Relaxed structures from a DFT study of interstitial Al in HfZrO4 (P21)

They can include metastable forms and reference structures, such as a clean host or a free molecule. Learned potentials proposed many of the starting structures, and made any amorphous part.

A periodic cell (AlHf16O64Zr16, charge +2, net moment 1 μB), relaxed in HSE06:
97
Lattice="-0.0046 0 10.5321 10.0993 0 5.2652 -0.0023 10.1551 5.266" pbc="T T T"
O 2.232 0.679 1.956
Zr 1.28 2.477 2.551
Zr 3.941 0.031 2.846
O 2.929 3.241 3.405
O 0.037 6.288 3.438
O 5.317 1.236 3.938
O 0.25 1.282 3.953
O 0.201 3.806 4.093
O 2.797 5.859 4.507
O 8.056 0.604 4.65
O 2.891 0.743 4.579
Hf 3.902 2.486 5.179
Hf 1.186 5.066 5.423
O 2.26 3.318 6.043
O 2.209 8.335 6.002
O 7.396 3.365 6.119
O 4.939 1.242 6.516
O 4.824 6.319 6.461
O 9.979 1.2 6.574
O 4.92 3.772 6.745
O 7.261 5.879 7.115
O 7.291 0.719 7.201
O 2.232 0.791 7.208
O 2.163 5.783 7.171
Zr 6.174 7.609 7.666
Zr 6.253 2.483 7.765
Zr 1.221 2.579 7.781
Zr 1.373 7.58 7.778
Zr 8.815 4.869 7.914
Zr 3.865 0.003 8.081
Zr 3.881 5.053 8.06
Zr 8.99 0.092 8.156
O 2.963 8.399 8.641
O 7.949 3.162 8.696
O 2.865 3.332 8.736
O 5.187 6.324 9.104
O 5.254 1.249 9.154
O 0.294 1.283 9.206
O 5.317 8.854 9.342
O 5.299 3.795 9.364
O 0.15 3.861 9.359
O 0.195 8.873 9.428
O 7.822 5.75 9.641
O 2.715 5.974 9.7
Hf 8.888 7.506 9.825
O 2.901 0.683 9.858
O 7.946 0.759 9.869
Hf 3.919 7.63 10.348
Hf 3.954 2.487 10.4
Hf 8.991 2.564 10.437
Hf 1.341 4.901 10.716
Hf 6.246 5.079 10.719
Hf 1.195 10.145 10.744
Hf 6.333 10.124 10.707
O 7.508 8.266 11.241
O 2.282 3.182 11.321
O 9.935 6.522 11.331
O 2.283 8.416 11.253
O 7.448 3.505 11.443
O 0.006 6.302 11.377
O 4.921 6.347 11.75
O 4.911 1.27 11.794
O 9.958 1.297 11.808
O 4.88 3.808 11.921
O 4.94 8.89 11.918
O 9.997 3.841 11.975
O 9.956 8.839 12.168
O 7.273 0.739 12.426
O 2.286 5.764 12.398
O 7.432 6.109 12.397
Al 8.756 7.428 12.492
Zr 1.255 7.578 12.885
Zr 6.227 2.539 13.054
Zr 6.056 7.635 13.056
Zr 8.974 0.088 13.324
Zr 8.595 4.666 13.337
Zr 3.889 5.018 13.36
O 9.77 6.577 13.787
O 2.91 8.323 13.847
O 7.886 8.366 13.796
O 8.017 2.847 13.996
O 5.21 6.317 14.387
O 0.245 8.857 14.551
O 5.233 8.879 14.59
O 5.236 3.758 14.672
O 7.857 5.707 15.071
Hf 8.914 7.537 15.59
Hf 3.852 7.613 15.615
Hf 9.014 2.452 15.739
Hf 6.22 5.048 15.989
Hf 1.209 10.103 15.999
Hf 6.274 10.135 15.997
O 7.208 8.311 16.407
O 4.861 8.888 17.203
O 9.943 8.868 17.244
O 10.044 3.721 17.257
O 7.839 8.463 18.96

A periodic cell (AlHf16O64Zr16, charge +1), relaxed in HSE06:
97
Lattice="-0.0046 0 10.5321 10.0993 0 5.2652 -0.0023 10.1551 5.266" pbc="T T T"
O 2.225 0.838 1.873
Zr 1.218 2.598 2.45
Zr 3.885 0.074 2.761
O 2.895 3.257 3.4
O 0.243 1.292 3.827
O 5.247 1.303 3.834
O 0.221 6.346 3.855
O 0.229 3.826 4.05
O 7.936 0.718 4.536
O 2.906 0.703 4.562
O 2.856 5.851 4.646
Hf 3.888 2.507 5.151
Hf 1.191 0.009 5.42
Hf 1.157 5.066 5.493
O 7.273 3.271 5.95
O 2.179 3.261 5.966
O 2.213 8.382 6.002
O 4.907 1.23 6.458
O 9.955 1.296 6.458
O 4.89 6.382 6.51
O 4.878 3.796 6.658
O 7.287 0.67 7.148
O 2.191 0.721 7.165
O 2.162 5.775 7.249
O 7.231 5.79 7.222
Zr 1.183 2.521 7.701
Zr 6.303 2.499 7.662
Zr 1.215 7.592 7.738
Zr 6.227 7.624 7.741
Zr 8.98 0.019 8.047
Zr 8.918 5.071 8.108
Zr 3.898 4.975 8.189
O 2.926 3.164 8.535
O 8.052 3.197 8.549
O 7.949 8.331 8.597
O 2.874 8.417 8.602
O 5.262 1.208 9.066
O 0.191 1.262 9.097
O 0.07 6.366 9.081
O 5.547 3.662 9.167
O 5.202 6.392 9.163
O 0.144 3.797 9.269
O 0.192 8.885 9.32
O 5.27 8.935 9.278
O 2.873 0.714 9.789
O 7.954 0.721 9.808
O 7.914 5.807 9.818
O 2.614 6.014 9.864
Hf 3.988 2.526 10.22
Hf 8.938 2.539 10.337
Hf 8.943 7.62 10.342
Hf 3.876 7.779 10.322
Hf 6.189 5.039 10.62
Hf 0.859 5.12 10.623
Hf 1.201 0.006 10.691
Hf 6.253 0.013 10.678
Hf 6.27 10.141 10.682
O 2.27 3.479 11.146
Al 3.466 4.978 11.062
O 7.241 3.28 11.227
O 7.241 8.316 11.222
O 2.208 8.391 11.285
O 4.908 1.305 11.705
O 9.93 1.274 11.719
O 4.662 6.297 11.71
O 9.884 6.346 11.741
O 9.903 3.812 11.929
O 4.892 8.864 11.917
O 9.942 8.889 11.935
O 4.793 3.856 11.992
O 7.242 0.733 12.442
O 2.257 5.648 12.393
O 7.119 5.788 12.438
Zr 6.229 2.545 12.981
Zr 1.196 7.639 13.012
Zr 6.252 7.629 12.995
Zr 8.83 5.073 13.279
Zr 3.861 10.128 13.322
Zr 3.901 5.093 13.654
O 7.908 3.247 13.853
O 2.903 8.282 13.884
O 7.909 8.346 13.861
O 5.282 6.378 14.468
O 5.253 3.817 14.635
O 0.223 8.883 14.566
O 5.248 8.883 14.584
O 7.917 5.795 15.101
Hf 8.912 2.498 15.593
Hf 8.885 7.658 15.61
Hf 3.916 7.67 15.699
Hf 6.243 5.092 16.037
O 7.229 8.359 16.508
O 9.872 6.398 17.042
O 9.912 3.828 17.168
O 4.877 8.927 17.207
O 9.936 8.896 17.199
Zr 8.926 10.151 18.565

A periodic cell (AlHf16O64Zr16, net moment 1 μB), relaxed in HSE06:
97
Lattice="-0.0046 0 10.5321 10.0993 0 5.2652 -0.0023 10.1551 5.266" pbc="T T T"
O 2.22 0.837 1.879
Zr 1.2 2.59 2.451
Zr 3.884 0.064 2.759
O 2.894 3.201 3.41
O 0.243 1.285 3.826
O 5.251 1.263 3.832
O 0.167 6.352 3.84
O 0.238 3.828 4.047
O 7.939 0.72 4.539
O 2.911 0.685 4.572
O 2.765 5.954 4.635
Hf 3.907 2.506 5.146
Hf 1.194 0.002 5.427
Hf 1.165 5.083 5.483
O 2.197 3.281 5.971
O 7.289 3.271 5.955
O 2.215 8.405 6.016
O 4.919 1.238 6.461
O 9.96 1.298 6.455
O 4.871 6.379 6.501
O 4.876 3.799 6.652
O 7.288 0.67 7.146
O 2.2 0.743 7.16
O 7.209 5.78 7.207
O 2.154 5.781 7.267
Zr 1.188 2.535 7.699
Zr 6.31 2.506 7.655
Zr 1.207 7.596 7.736
Zr 6.216 7.613 7.73
Zr 8.971 0.012 8.05
Zr 8.9 5.074 8.092
Zr 3.892 4.981 8.207
O 8.06 3.187 8.548
O 2.928 3.175 8.557
O 7.936 8.333 8.592
O 2.869 8.409 8.601
O 5.272 1.22 9.079
O 0.198 1.262 9.093
O 0.075 6.366 9.084
O 5.552 3.673 9.152
O 5.202 6.386 9.151
O 0.17 3.802 9.28
O 0.184 8.885 9.322
O 5.269 8.92 9.278
O 2.871 0.743 9.799
O 7.956 0.714 9.813
O 7.9 5.805 9.805
O 2.635 6.011 9.88
Hf 4.008 2.557 10.237
Hf 8.947 2.539 10.34
Hf 8.93 7.614 10.336
Hf 3.876 7.779 10.325
Hf 6.185 5.03 10.623
Hf 0.874 5.142 10.642
Hf 1.202 0.007 10.686
Hf 6.248 0.007 10.68
Hf 6.268 10.135 10.679
Al 3.466 5.01 11.144
O 7.271 3.274 11.223
O 2.298 3.511 11.191
O 7.231 8.317 11.217
O 2.205 8.396 11.278
O 4.909 1.291 11.711
O 9.938 1.274 11.719
O 4.704 6.32 11.684
O 9.889 6.354 11.734
O 9.912 3.811 11.93
O 4.879 8.875 11.919
O 9.933 8.891 11.939
O 4.868 3.812 11.962
O 7.252 0.713 12.437
O 2.175 5.741 12.393
O 7.136 5.789 12.432
Zr 6.244 2.534 12.987
Zr 1.21 7.609 13.011
Zr 6.224 7.612 12.992
Zr 8.835 5.07 13.277
Zr 3.865 10.151 13.334
Zr 3.888 5.003 13.663
O 7.951 3.233 13.84
O 7.898 8.339 13.853
O 2.88 8.35 13.887
O 5.285 6.376 14.463
O 5.348 3.724 14.624
O 0.207 8.883 14.584
O 5.241 8.887 14.578
O 7.909 5.785 15.09
Hf 8.92 2.506 15.589
Hf 8.874 7.649 15.602
Hf 3.896 7.654 15.676
Hf 6.203 5.085 16.006
O 7.223 8.351 16.5
O 9.825 6.396 17.029
O 9.918 3.829 17.166
O 4.875 8.918 17.206
O 9.939 8.89 17.206
Zr 8.935 10.143 18.567

A periodic cell (AlHf16O64Zr16, charge -1), relaxed in HSE06:
97
Lattice="-0.0046 0 10.5321 10.0993 0 5.2652 -0.0023 10.1551 5.266" pbc="T T T"
O 2.277 0.976 1.964
Zr 0.904 2.56 2.54
Zr 3.993 0.059 2.895
O 2.671 3.432 3.267
O 0.171 6.317 3.833
O 0.148 1.238 3.886
O 5.529 1.156 4.008
O 0.099 3.8 4.105
O 8.042 0.647 4.589
O 2.889 0.693 4.607
O 2.849 5.85 4.588
Hf 3.917 2.458 4.965
Hf 1.179 5.045 5.453
O 2.23 3.23 5.931
O 7.225 3.287 5.962
O 2.19 8.41 6.015
O 4.91 1.287 6.437
O 9.898 1.269 6.523
O 4.86 6.422 6.475
O 4.851 3.876 6.677
O 2.195 5.876 7.133
O 2.043 0.543 7.167
O 7.259 0.721 7.186
O 7.211 5.808 7.187
Zr 1.319 2.424 7.667
Zr 6.19 2.562 7.672
Zr 1.203 7.618 7.75
Zr 6.247 7.66 7.716
Zr 3.847 0.058 8.009
Zr 3.883 5.191 8.04
Zr 8.874 5.087 8.064
O 7.915 3.228 8.601
O 7.963 8.303 8.597
O 2.857 8.41 8.626
O 2.551 3.713 8.745
O 5.367 1.222 9.105
O 0.246 1.275 9.142
O 0.188 6.304 9.088
O 5.252 6.365 9.131
O 5.189 3.816 9.243
O 0.165 8.839 9.325
O 5.291 8.863 9.308
O 0.078 3.802 9.379
Hf 3.747 2.405 9.77
O 7.879 5.783 9.834
O 2.863 5.968 9.812
O 2.875 0.51 9.855
O 7.93 0.699 9.852
Hf 8.847 2.53 10.422
Hf 8.952 7.591 10.352
Hf 3.885 7.674 10.355
Hf 1.255 5.02 10.59
Hf 6.206 0.018 10.682
Hf 6.19 5.062 10.721
Hf 1.144 10.103 10.686
Hf 6.301 10.117 10.744
O 2.292 3.152 11.243
O 7.16 3.271 11.247
O 2.181 8.34 11.23
O 7.291 8.296 11.261
O 4.791 1.37 11.612
O 9.873 1.254 11.745
O 9.91 6.331 11.725
O 4.852 6.378 11.756
O 4.912 8.902 11.908
O 9.935 3.791 11.954
O 9.936 8.888 11.961
O 4.755 3.86 12.077
O 2.165 5.785 12.391
O 7.196 0.688 12.46
Al 3.508 2.501 12.473
O 7.19 5.761 12.461
Zr 1.184 7.591 12.961
Zr 6.23 7.626 12.998
Zr 6.16 2.504 13.063
Zr 8.94 0.005 13.33
Zr 8.911 5.026 13.335
Zr 3.843 5.268 13.379
Zr 8.879 10.112 13.357
O 2.896 8.208 13.835
O 7.885 3.227 13.892
O 7.919 8.315 13.877
O 5.251 6.401 14.428
O 5.189 3.856 14.6
O 0.216 8.877 14.595
O 5.232 8.904 14.569
O 7.891 5.795 15.084
Hf 8.892 2.523 15.61
Hf 8.915 7.561 15.639
Hf 3.855 7.704 15.634
Hf 6.189 5.1 15.968
Hf 1.147 10.151 15.99
O 7.234 8.329 16.487
O 9.93 6.306 16.961
O 9.893 3.818 17.201
O 9.896 8.854 17.2
O 4.885 8.955 17.199

A periodic cell (AlHf16O64Zr16, charge +2, net moment 1 μB), relaxed in HSE06:
97
Lattice="-0.0046 0 10.5321 10.0993 0 5.2652 -0.0023 10.1551 5.266" pbc="T T T"
O 2.307 0.929 1.703
Zr 1.173 2.538 2.465
Zr 3.87 0.04 2.737
O 2.832 3.124 3.412
O 5.221 1.237 3.79
O 0.198 1.267 3.798
O 0.175 6.329 3.807
O 0.148 3.798 4.056
O 2.862 0.672 4.491
O 2.67 6.065 4.633
Hf 3.841 2.474 5.155
Hf 1.112 5.078 5.469
O 2.188 3.334 5.998
O 7.366 3.289 6.022
O 2.228 8.436 6.011
O 4.944 1.217 6.413
O 4.84 6.336 6.441
O 9.94 1.268 6.452
O 5.009 3.778 6.886
O 7.292 0.679 7.1
O 2.238 0.758 7.08
O 2.134 5.788 7.248
O 7.276 5.871 7.169
Zr 6.373 2.407 7.663
Zr 1.181 2.522 7.683
Zr 1.194 7.611 7.707
Zr 6.223 7.628 7.703
Zr 3.849 5.037 8.037
Zr 8.931 5.093 8.05
O 2.853 3.159 8.563
O 2.865 8.374 8.571
O 7.919 8.372 8.595
O 7.783 3.403 8.711
O 5.197 6.365 8.993
O 0.195 1.242 9.072
O 5.198 1.365 9.063
O 0.167 6.352 9.11
O 5.265 8.905 9.241
O 0.182 3.795 9.304
O 0.174 8.879 9.295
O 2.821 0.589 9.686
O 7.883 0.804 9.713
O 4.756 4.062 9.826
O 7.942 5.876 9.78
O 2.815 5.835 9.879
Hf 3.724 2.258 10.324
Hf 8.942 7.636 10.313
Hf 3.914 7.719 10.276
Hf 8.918 2.53 10.365
Hf 0.993 5.109 10.644
Hf 6.27 10.113 10.613
Hf 6.274 0.027 10.68
Hf 6.391 5.059 10.685
Hf 1.195 10.11 10.679
O 2.377 3.528 11.188
Al 3.664 4.937 11.215
O 2.221 8.335 11.225
O 7.256 8.332 11.218
O 7.216 3.279 11.253
O 4.87 6.322 11.514
O 9.929 1.245 11.675
O 4.922 1.304 11.699
O 9.891 6.361 11.73
O 9.875 3.799 11.935
O 4.892 8.849 11.873
O 9.937 8.888 11.907
O 4.843 3.954 12.252
O 7.275 0.761 12.4
O 2.355 5.696 12.409
O 7.214 5.808 12.443
Zr 6.214 2.565 13.039
Zr 1.277 7.572 13.007
Zr 6.233 7.602 12.98
Zr 3.901 10.138 13.222
Zr 8.895 5.078 13.328
Zr 8.956 10.122 13.304
O 2.944 8.337 13.817
O 7.927 3.279 13.872
Zr 3.835 4.935 13.905
O 7.916 8.324 13.85
O 5.27 6.349 14.46
O 0.227 8.853 14.548
O 5.279 8.943 14.528
O 5.349 3.676 14.768
O 7.923 0.744 15.031
O 7.935 5.805 15.099
Hf 8.932 2.496 15.57
Hf 8.912 7.626 15.622
Hf 3.903 7.706 15.632
Hf 1.131 10.115 15.927
Hf 6.279 5.069 16.046
O 7.273 8.417 16.484
O 9.929 6.361 17.013
O 9.977 3.813 17.193
O 4.885 8.919 17.164
O 9.976 8.858 17.203
Zr 8.929 10.13 18.526

A periodic cell (AlHf16O64Zr16, charge +3), relaxed in DD-RSH-CAM:
97
Lattice="-0.0046 0 10.5321 10.0993 0 5.2652 -0.0023 10.1551 5.266" pbc="T T T"
Zr 1.199 2.546 2.483
Zr 3.879 0.017 2.712
O 2.768 3.281 3.495
O 0.185 1.267 3.772
O 5.186 1.271 3.763
O 0.224 6.319 3.808
O 0.108 3.796 4.09
O 2.811 0.714 4.414
O 2.773 5.945 4.687
Hf 3.79 2.383 5.17
Hf 1.12 5.054 5.477
O 7.358 3.292 6.035
O 2.241 3.359 6.032
O 2.247 8.439 6.022
O 4.953 1.188 6.39
O 9.963 1.264 6.433
O 4.885 6.331 6.443
O 2.282 0.798 7.021
O 5.039 3.769 6.973
O 7.32 0.694 7.071
O 2.157 5.806 7.247
O 7.313 5.892 7.164
Zr 6.382 2.387 7.692
Zr 1.182 2.507 7.689
Zr 1.202 7.592 7.714
Zr 6.24 7.612 7.716
Zr 3.851 5.015 8.046
Zr 8.944 5.087 8.064
O 2.811 3.179 8.595
O 2.854 8.39 8.59
O 7.911 8.396 8.612
O 7.755 3.438 8.726
O 0.169 1.236 9.046
O 5.151 1.349 9.033
O 5.206 6.357 9.013
O 0.157 6.335 9.101
O 0.124 3.783 9.326
O 0.161 8.871 9.303
O 5.246 8.915 9.251
O 2.784 0.568 9.633
O 7.852 0.842 9.672
O 7.951 5.895 9.768
O 4.733 4.048 9.862
O 2.809 5.83 9.874
Hf 3.685 2.203 10.324
Hf 8.953 7.627 10.322
Hf 3.914 7.701 10.285
Hf 8.898 2.524 10.371
Hf 0.99 5.084 10.633
Hf 6.292 10.093 10.612
Hf 6.289 0.009 10.663
Hf 6.398 5.068 10.674
Hf 1.182 10.104 10.661
Al 3.666 4.885 11.144
O 2.382 3.528 11.186
O 7.281 8.344 11.229
O 2.249 8.372 11.244
O 7.223 3.31 11.276
O 4.839 6.271 11.544
O 9.944 1.241 11.651
O 4.948 1.286 11.666
O 9.911 6.351 11.722
O 4.915 8.817 11.883
O 9.956 8.88 11.917
O 9.897 3.788 11.966
O 2.365 1 12.18
O 4.816 3.934 12.288
O 7.296 0.812 12.37
O 2.409 5.694 12.393
O 7.227 5.838 12.419
Zr 6.212 2.547 13.019
Zr 1.253 7.595 12.993
Zr 6.265 7.609 12.99
Zr 3.892 10.096 13.208
Zr 8.881 5.069 13.329
Zr 8.963 10.122 13.289
Zr 3.844 5.04 13.796
O 2.933 8.288 13.84
O 7.834 3.33 13.916
O 7.903 8.361 13.874
O 5.269 6.37 14.426
O 0.22 8.852 14.547
O 5.26 8.941 14.546
O 5.118 3.779 14.896
O 7.897 0.763 14.995
O 7.914 5.832 15.085
Hf 8.909 2.475 15.582
Hf 8.91 7.612 15.624
Hf 3.92 7.69 15.658
Hf 1.129 10.101 15.923
Hf 6.297 5.052 16.065
O 7.302 8.444 16.511
O 9.967 6.361 17.008
O 10.001 3.808 17.23
O 4.906 8.902 17.174
O 9.988 8.864 17.206
Zr 8.914 10.126 18.515

A periodic cell (AlHf16O64Zr16, charge +2, net moment 1 μB), relaxed in DD-RSH-CAM:
97
Lattice="-0.0046 0 10.5321 10.0993 0 5.2652 -0.0023 10.1551 5.266" pbc="T T T"
O 2.255 0.705 1.943
Zr 1.283 2.467 2.555
Zr 3.942 0.021 2.84
O 2.897 3.269 3.432
O 0.011 6.289 3.403
O 5.301 1.224 3.92
O 0.234 1.282 3.939
O 0.174 3.808 4.115
O 2.77 5.873 4.491
O 8.04 0.621 4.631
O 2.872 0.763 4.56
Hf 3.895 2.471 5.184
Hf 1.189 5.051 5.435
O 2.228 8.354 6.023
O 2.28 3.339 6.067
O 7.414 3.382 6.147
O 4.843 6.31 6.441
O 4.96 1.23 6.495
O 9.996 1.191 6.561
O 4.936 3.758 6.766
O 7.283 5.896 7.094
O 7.312 0.74 7.185
O 2.258 0.819 7.195
O 2.184 5.806 7.154
Zr 6.181 7.592 7.667
Zr 6.253 2.463 7.773
Zr 1.229 2.571 7.789
Zr 1.381 7.574 7.782
Zr 8.799 4.851 7.915
Zr 8.991 0.087 8.148
Zr 3.873 5.038 8.052
O 7.917 3.181 8.721
O 2.941 8.423 8.661
O 2.837 3.361 8.762
O 5.237 1.235 9.135
O 5.161 6.315 9.074
O 0.279 1.28 9.189
O 5.277 3.785 9.383
O 0.133 3.857 9.376
O 5.3 8.843 9.358
O 0.177 8.883 9.447
O 7.796 5.762 9.621
O 2.7 5.986 9.684
O 2.885 0.701 9.842
O 7.929 0.765 9.849
Hf 8.884 7.492 9.815
Hf 3.916 7.613 10.347
Hf 3.945 2.475 10.406
Hf 8.981 2.552 10.442
Hf 1.347 4.892 10.711
Hf 6.249 5.062 10.71
Hf 1.199 10.136 10.743
Hf 6.343 10.102 10.703
O 7.539 8.278 11.242
O 2.3 3.201 11.348
O 0.038 6.314 11.341
O 9.938 6.523 11.322
O 2.306 8.434 11.273
O 7.456 3.514 11.457
O 4.948 6.341 11.73
O 4.927 1.261 11.779
O 9.973 1.29 11.8
O 4.891 3.798 11.944
O 4.961 8.88 11.944
O 10.008 3.828 11.997
O 9.976 8.832 12.196
O 7.302 0.766 12.408
O 2.311 5.788 12.379
O 7.452 6.123 12.387
Al 8.765 7.433 12.486
Zr 1.256 7.568 12.883
Zr 6.23 2.53 13.062
Zr 6.064 7.612 13.065
Zr 8.975 0.076 13.321
Zr 8.589 4.667 13.334
Zr 3.859 10.143 13.342
Zr 3.877 5.001 13.358
O 9.767 6.58 13.768
O 7.887 8.364 13.781
O 2.889 8.343 13.865
O 7.993 2.876 14.024
O 5.182 6.305 14.368
O 0.23 8.858 14.57
O 5.224 8.863 14.602
O 5.219 3.748 14.69
O 7.838 5.721 15.05
Hf 8.911 7.527 15.577
Hf 3.843 7.595 15.616
Hf 9.008 2.444 15.742
Hf 6.227 5.033 15.992
Hf 1.215 10.096 15.996
Hf 6.278 10.123 15.999
O 7.227 8.327 16.416
O 4.879 8.878 17.223
O 10.054 3.717 17.274
O 9.965 8.87 17.264
O 7.822 8.476 18.968

A periodic cell (AlHf16O64Zr16, charge +1), relaxed in DD-RSH-CAM:
97
Lattice="-0.0046 0 10.5321 10.0993 0 5.2652 -0.0023 10.1551 5.266" pbc="T T T"
O 2.242 0.858 1.861
Zr 1.214 2.584 2.457
Zr 3.88 0.061 2.757
O 2.867 3.274 3.418
O 0.223 1.283 3.804
O 5.225 1.299 3.803
O 0.205 6.34 3.834
O 0.211 3.819 4.074
O 2.884 0.723 4.544
O 7.912 0.737 4.515
O 2.843 5.868 4.636
Hf 3.883 2.492 5.153
Hf 1.165 5.052 5.495
O 2.195 3.275 5.985
O 7.289 3.289 5.97
O 2.233 8.401 6.024
O 4.926 1.225 6.435
O 9.971 1.287 6.436
O 4.92 6.384 6.484
O 4.894 3.789 6.675
O 2.214 0.745 7.145
O 7.309 0.694 7.13
O 2.184 5.799 7.243
O 7.252 5.815 7.202
Zr 1.183 2.505 7.703
Zr 6.304 2.493 7.67
Zr 1.217 7.577 7.744
Zr 6.233 7.616 7.74
Zr 8.972 0.006 8.043
Zr 8.917 5.059 8.102
Zr 3.901 4.963 8.19
O 2.903 3.184 8.552
O 8.038 3.22 8.561
O 2.854 8.43 8.623
O 7.927 8.356 8.616
O 5.24 1.196 9.045
O 0.166 1.252 9.074
O 0.07 6.344 9.072
O 5.196 6.385 9.141
O 5.542 3.637 9.17
O 0.12 3.785 9.292
O 0.171 8.878 9.342
O 5.253 8.93 9.296
O 2.849 0.728 9.771
O 7.932 0.743 9.789
O 7.9 5.822 9.797
O 2.622 6.009 9.872
Hf 3.98 2.516 10.214
Hf 8.928 2.531 10.338
Hf 8.937 7.603 10.346
Hf 3.874 7.769 10.328
Hf 6.193 5.028 10.614
Hf 0.876 5.105 10.624
Hf 6.255 0.005 10.671
Hf 1.192 10.15 10.685
Hf 6.276 10.129 10.682
Al 3.463 4.987 11.073
O 7.253 3.3 11.238
O 2.293 3.502 11.157
O 7.259 8.335 11.239
O 2.227 8.408 11.301
O 4.924 1.3 11.681
O 9.948 1.267 11.696
O 4.68 6.283 11.682
O 9.903 6.339 11.725
O 4.903 8.851 11.932
O 9.918 3.803 11.951
O 4.799 3.859 12.002
O 9.957 8.88 11.959
O 7.262 0.758 12.422
O 2.289 5.672 12.395
O 7.141 5.814 12.422
Zr 6.229 2.534 12.975
Zr 1.197 7.628 13.017
Zr 6.258 7.62 13
Zr 8.825 5.059 13.273
Zr 3.857 10.116 13.318
Zr 3.893 5.076 13.663
O 7.88 3.271 13.868
O 2.878 8.312 13.9
O 7.892 8.364 13.879
O 5.266 6.372 14.446
O 0.205 8.873 14.587
O 5.23 8.878 14.601
O 5.228 3.812 14.657
O 7.902 5.816 15.083
Hf 8.9 2.484 15.599
Hf 8.883 7.641 15.614
Hf 3.914 7.66 15.7
Hf 6.251 5.081 16.031
Hf 1.2 10.148 15.954
O 7.252 8.385 16.523
O 9.893 6.392 17.021
O 9.938 3.825 17.188
O 4.889 8.918 17.223
O 9.955 8.89 17.227
Zr 8.918 10.137 18.56

A periodic cell (AlHf16O64Zr16, net moment 1 μB), relaxed in DD-RSH-CAM:
97
Lattice="-0.0046 0 10.5321 10.0993 0 5.2652 -0.0023 10.1551 5.266" pbc="T T T"
O 2.236 0.856 1.868
Zr 1.197 2.574 2.458
Zr 3.878 0.051 2.754
O 2.866 3.215 3.428
O 0.222 1.275 3.804
O 5.23 1.256 3.803
O 0.152 6.347 3.819
O 0.221 3.821 4.068
O 7.916 0.74 4.519
O 2.892 0.703 4.556
O 2.749 5.967 4.623
Hf 3.9 2.491 5.147
Hf 1.173 5.068 5.486
O 2.213 3.295 5.99
O 7.303 3.291 5.972
O 2.235 8.422 6.036
O 4.937 1.232 6.439
O 9.974 1.29 6.434
O 4.896 6.378 6.477
O 4.89 3.793 6.664
O 7.309 0.695 7.13
O 2.223 0.764 7.144
O 7.228 5.803 7.189
O 2.174 5.803 7.262
Zr 1.191 2.519 7.703
Zr 6.309 2.5 7.659
Zr 1.212 7.584 7.741
Zr 6.223 7.605 7.731
Zr 8.898 5.064 8.087
Zr 3.895 4.971 8.204
O 2.907 3.193 8.574
O 8.044 3.21 8.559
O 2.852 8.422 8.621
O 7.916 8.356 8.609
O 5.25 1.209 9.057
O 0.175 1.254 9.07
O 0.072 6.35 9.073
O 5.194 6.38 9.128
O 5.545 3.648 9.157
O 0.15 3.791 9.3
O 0.165 8.877 9.344
O 5.253 8.914 9.296
O 7.935 0.736 9.794
O 2.851 0.758 9.783
O 7.884 5.821 9.785
O 2.644 6.004 9.886
Hf 4 2.546 10.236
Hf 8.939 2.531 10.341
Hf 8.924 7.599 10.339
Hf 3.875 7.769 10.33
Hf 6.187 5.019 10.617
Hf 0.886 5.129 10.64
Hf 6.251 -0.001 10.675
Hf 1.196 10.144 10.692
Hf 6.274 10.125 10.677
O 7.286 3.296 11.236
O 2.314 3.533 11.205
Al 3.467 5.018 11.156
O 7.25 8.336 11.234
O 2.225 8.413 11.294
O 4.924 1.284 11.69
O 9.956 1.268 11.698
O 4.719 6.314 11.661
O 9.907 6.346 11.719
O 4.893 8.865 11.936
O 4.884 3.808 11.968
O 9.929 3.803 11.953
O 9.95 8.884 11.964
O 7.272 0.738 12.42
O 2.193 5.769 12.384
O 7.157 5.812 12.418
Zr 6.244 2.524 12.987
Zr 1.214 7.598 13.016
Zr 6.23 7.602 12.998
Zr 8.831 5.056 13.273
Zr 3.859 10.139 13.331
Zr 8.96 10.152 13.313
Zr 3.878 4.992 13.664
O 7.925 3.256 13.854
O 2.857 8.373 13.903
O 7.88 8.358 13.87
O 5.271 6.369 14.446
O 5.326 3.713 14.64
O 0.188 8.876 14.606
O 5.223 8.882 14.595
O 7.894 5.805 15.072
Hf 8.91 2.493 15.592
Hf 8.869 7.635 15.605
Hf 3.893 7.643 15.679
Hf 1.204 10.15 15.95
Hf 6.211 5.075 15.999
O 7.244 8.374 16.515
O 9.842 6.39 17.008
O 9.941 3.827 17.185
O 4.89 8.911 17.224
O 9.959 8.885 17.233
Zr 8.927 10.131 18.563
